Crystal record: WOBr2I2 (P-1)

This crystal was modelled from WOBr2I2 (C2/m; itself a constructed crystal) by rearranging the Br and I atoms into a pattern of space group P-1.

VASP relaxed the cell in r2SCAN+rVV10, with PBE PAW potentials (O, Br, I, W_sv), a 520 eV cutoff, Gaussian smearing of 0.1 eV. That geometry also served for the hybrid HSE06 (VASP). A copy was also relaxed with rev-vdW-DF2 (VASP).

Computing times, on virtual CPUs of a shared Intel Xeon server
Method | k-points | One run
r2SCAN+rVV10 (VASP) | 5×5×5 | 4 min on 16 CPUs
rev-vdW-DF2 (VASP) | 5×5×5 | 3.2 min on 8 CPUs
HSE06 (VASP) | 3×3×3 | 12 min on 16 CPUs
One run is the wall time to compute the 12-atom cell from scratch, at fixed geometry with those k-points, plus any analysis of its bands, orbitals and charges, which differs between methods.

Spin-orbit coupling is left out of the properties listed below, though the crystal holds I and W. The formation energy's elemental references include the Br2 molecule and the I2 molecule. In r2SCAN+rVV10 another ordering, of space group P-1, lies 6 meV/atom lower.

The crystal is triclinic (P-1). Its primitive cell in POSCAR format:
WOBr2I2
1.0
6.7659 -1.8407 -0.1121
0.1438 1.8362 6.7693
-0.0573 -7.5645 0.0633
O Br I W
2 4 4 2
Direct
0.9995 0.0012 0.2504
0.0005 0.9988 0.7496
0.3183 0.1791 0.9666
0.6817 0.8209 0.0334
0.82 0.318 0.6195
0.18 0.682 0.3805
0.3447 0.1949 0.4631
0.6553 0.8051 0.5369
0.8055 0.3448 0.1245
0.1945 0.6552 0.8755
0 0 0
0 0 0.5

W has 2 Br at 2.48, 2 I at 2.69 and 2 O at 1.89 Å.

Property | r2SCAN+rVV10 | HSE06 | rev-vdW-DF2
Band gap (eV) | 0.46 | 0.81 | 0.29
Formation energy (eV/atom) | −1.054 | n/a | −1.039
Volume per atom (Å³) | 29.01 | n/a | 28.78
Harmonic-mean electron mass (m_e) | 0.444 | n/a | n/a

In r2SCAN+rVV10 the valence edge is mainly I p; the conduction edge is mainly W d.